Relaxed surfaces of GeAs2O5 (Pbcn)

Miller indices refer to the conventional cell with roughly a = 7.2 Å, b = 9.8 Å, c = 5.5 Å. A slab's termination, or an adsorbate's site, needn't be the most stable one. Unless it was free, the lattice is the bulk crystal's, which may come from another functional.

A (111) slab (24 As, 12 Ge and 60 O atoms), relaxed in r2SCAN with the first 34 atoms held:
96
Lattice="8.9365 0 0 3.46 10.9607 0 0 0 25.5662" pbc="T T F"
As 4.402 9.645 10.626
As 8.568 1.904 10.945
O 8.804 10.321 11.283
O 2.956 6.226 11.404
O 9.472 7.621 11.466
As 10.298 9.172 11.719
O 5.895 10.113 11.762
O 7.742 3.149 11.903
As 7.113 6.979 11.881
Ge 3.89 0.491 12.056
O 8.358 0.508 12.064
O 5.62 5.989 12.064
Ge 10.088 5.971 12.056
O 2.584 1.797 12.262
As 5.383 3.287 12.655
O 8.284 5.67 12.689
O 4.314 8.285 12.698
O 5.195 1.535 12.868
O 10.162 4.151 12.877
As 4.126 6.533 12.911
O 6.925 8.023 13.304
O 3.89 3.831 13.502
Ge 8.358 3.849 13.51
Ge 5.62 9.329 13.51
O 10.088 9.312 13.502
As 2.396 2.841 13.685
O 10.704 6.671 13.664
As 8.148 0.648 13.847
O 7.074 10.667 13.805
O 8.974 2.199 14.1
O 6.554 3.594 14.163
O 4.165 10.46 14.283
As 9.878 7.916 14.621
As 5.108 0.175 14.94
As 3.503 3.591 7.001
O 8.452 0.302 7.31
O 4.073 8.937 7.475
As 4.658 10.616 7.497
O 5.176 3.859 7.643
O 6.257 7.449 7.671
O 8.969 7.436 7.784
As 10.468 8.405 7.783
O 8.116 2.943 7.888
O 2.533 4.789 7.871
O 5.73 0.829 7.997
O 3.07 2.143 7.96
Ge 7.389 1.34 8.203
As 8.637 4.594 8.285
Ge 4.647 7.548 8.469
O 7.471 9.687 8.564
O 2.754 7.255 8.793
As 7.543 7.89 8.85
O 7.201 5.196 8.954
O 4.623 5.822 9.244
O 10.126 9.502 9.157
As 5.564 4.255 9.333
O 4.794 10.841 9.275
Ge 8.681 10.697 9.365
Ge 2.751 5.456 9.599
As 2.665 2.231 9.705
O 7.199 1.354 9.967
O 5.227 8.257 9.993
O 3.508 3.773 10.108
O 4.042 1.05 10.236
O 9.985 5.231 10.223
O 8.461 4.589 15.344
O 5.467 8.77 15.331
O 6.001 6.047 15.458
O 4.283 1.563 15.573
O 11.247 8.466 15.6
As 6.844 7.589 15.861
Ge 6.758 4.364 15.968
As 3.945 5.565 16.233
Ge 4.288 10.084 16.202
O 4.886 3.998 16.322
O 8.175 9.94 16.291
O 8.32 0.318 16.409
O 2.308 4.624 16.612
As 1.966 1.93 16.716
O 6.755 2.565 16.773
O 2.038 0.133 17.002
Ge 4.863 2.272 17.097
As 9.809 5.226 17.281
Ge 11.057 8.48 17.363
O 6.44 7.677 17.607
O 3.78 8.991 17.569
O 6.977 5.031 17.695
O 10.33 6.877 17.678
As 7.978 1.415 17.783
O 9.477 2.384 17.782
O 3.252 2.371 17.895
O 4.333 5.961 17.923
O 5.437 0.883 18.091
As 8.311 10.165 18.069
O 9.994 9.518 18.256
As 6.006 6.229 18.566

A (101) slab (24 As, 12 Ge and 60 O atoms), relaxed in r2SCAN with the first 40 atoms held:
96
Lattice="8.9365 0 0 0 10.0593 0 0 0 27.9451" pbc="T T F"
As 4.126 1.541 11.269
As 8.568 6.57 11.303
O 8.284 0.66 11.408
O 7.742 8.094 11.687
O 1.768 1.965 11.905
O 1.226 9.399 12.184
As 0.942 3.489 12.289
As 5.383 8.519 12.323
O 5.344 4.37 12.623
O 2.584 6.995 12.554
Ge 3.89 5.715 12.884
O 8.358 5.734 12.884
O 3.89 9.355 12.884
Ge 8.358 9.374 12.884
O 2.435 4.37 13.145
O 5.195 6.995 13.214
As 2.396 8.519 13.445
As 6.838 3.489 13.479
O 6.554 9.399 13.585
O 6.012 1.965 13.864
O 0.038 8.094 14.081
O 8.432 0.66 14.36
As 3.653 1.541 14.5
As 8.148 6.57 14.466
O 0.854 3.064 14.731
O 3.614 5.689 14.8
O 2.16 0.704 15.061
Ge 6.628 0.685 15.061
Ge 2.16 4.345 15.061
O 6.628 4.325 15.061
O 0.705 5.689 15.322
O 3.465 3.064 15.391
As 0.666 1.541 15.622
As 5.108 6.57 15.656
O 4.824 0.66 15.761
O 4.282 8.094 16.04
O 7.244 1.965 16.258
O 6.702 9.399 16.537
As 6.418 3.489 16.642
As 1.923 8.519 16.676
As 3.711 6.897 6.936
O 5.355 7.457 7.352
O 2.658 8.287 7.398
As 8.788 8.47 7.844
O 7.288 9.314 8.097
O 3.318 5.853 8.347
O 8.247 6.811 8.339
O 8.583 4.073 8.409
O 4.63 9.77 8.381
As 5.774 8.482 8.796
O 5.84 4.653 8.872
Ge 7.464 5.308 8.9
Ge 2.97 9.224 8.917
As 1.218 3.417 9.009
O 1.061 9.26 9.293
O 0.564 1.842 9.46
As 2.752 6.368 9.963
O 3.544 7.952 10.028
O 2.898 0.576 10.14
As 7.066 1.48 10.103
O 4.227 2.952 10.211
O 1.191 4.215 10.628
Ge 5.434 4.222 10.623
O 7.159 5.726 10.625
Ge 1.114 0.663 10.754
O 5.635 0.669 10.801
O 6.859 3.046 10.921
O 4.12 5.573 10.975
O 1.93 4.486 16.97
O 8.126 7.013 17.024
O 0.414 9.391 17.144
Ge 4.935 9.396 17.191
O 7.826 4.333 17.32
Ge 0.616 5.837 17.322
O 4.858 5.844 17.317
O 1.822 7.108 17.734
As 7.92 8.579 17.842
O 3.152 9.483 17.805
O 2.505 2.107 17.917
As 3.297 3.691 17.982
O 5.485 8.217 18.485
O 4.988 0.799 18.652
As 4.831 6.643 18.936
Ge 3.079 0.835 19.028
Ge 7.522 4.751 19.045
As 0.276 1.577 19.149
O 0.209 5.406 19.073
O 6.402 5.986 19.536
O 1.419 0.289 19.564
O 6.739 3.248 19.606
O 2.731 4.207 19.598
O 7.698 0.745 19.848
As 6.198 1.589 20.101
O 3.391 1.772 20.547
O 0.694 2.603 20.593
As 2.339 3.162 21.009

A (110) slab (16 As, 8 Ge and 40 O atoms), relaxed in r2SCAN:
64
Lattice="5.5606 0 0 0 12.2527 0 0 0 25.1573" pbc="T T F"
O 1.279 2.072 6.674
O 1.501 8.199 6.674
O 1.766 5.191 6.829
O 1.014 11.318 6.829
As 0.363 0.666 7.512
Ge 1.34 3.629 7.544
As 2.417 6.793 7.512
Ge 1.44 9.755 7.544
O 5.328 3.88 8.302
O 3.013 10.006 8.302
O 2.401 3.274 8.933
O 0.379 9.4 8.933
O 1.204 0.779 9.07
O 1.577 6.905 9.07
As 2.837 1.624 9.471
As 5.504 7.751 9.471
As 5.555 4.164 10.065
As 2.785 10.29 10.065
O 4.305 5.44 10.182
O 4.036 11.567 10.182
O 4.616 2.711 10.501
O 3.725 8.837 10.501
As 2.865 5.258 11.225
As 5.476 11.384 11.225
O 2.467 1.824 11.381
O 0.313 7.951 11.381
O 5.258 0.757 12.198
Ge 4.147 2.434 12.249
O 3.083 6.884 12.198
Ge 4.194 8.56 12.249
O 3.569 4.185 12.46
O 4.771 10.311 12.46
O 0.789 5.665 12.698
O 1.991 11.792 12.698
Ge 1.414 1.29 12.908
Ge 1.366 7.417 12.908
O 0.302 2.967 12.96
O 2.478 9.093 12.96
O 3.093 1.9 13.776
O 5.247 8.026 13.776
As 0.084 4.593 13.932
As 2.696 10.719 13.932
O 0.945 1.013 14.656
O 1.835 7.14 14.656
O 1.524 4.41 14.975
O 1.256 10.537 14.975
As 2.775 5.687 15.092
As 0.005 11.813 15.092
As 2.724 2.1 15.687
As 0.056 8.226 15.687
O 4.357 2.946 16.087
O 3.984 9.072 16.087
O 3.159 0.45 16.224
O 5.181 6.577 16.224
O 2.548 5.971 16.855
O 0.233 12.097 16.855
Ge 4.221 0.095 17.613
As 5.197 3.058 17.646
Ge 4.12 6.221 17.613
As 3.143 9.184 17.646
O 4.547 4.659 18.328
O 3.794 10.786 18.328
O 4.282 1.652 18.483
O 4.059 7.778 18.483
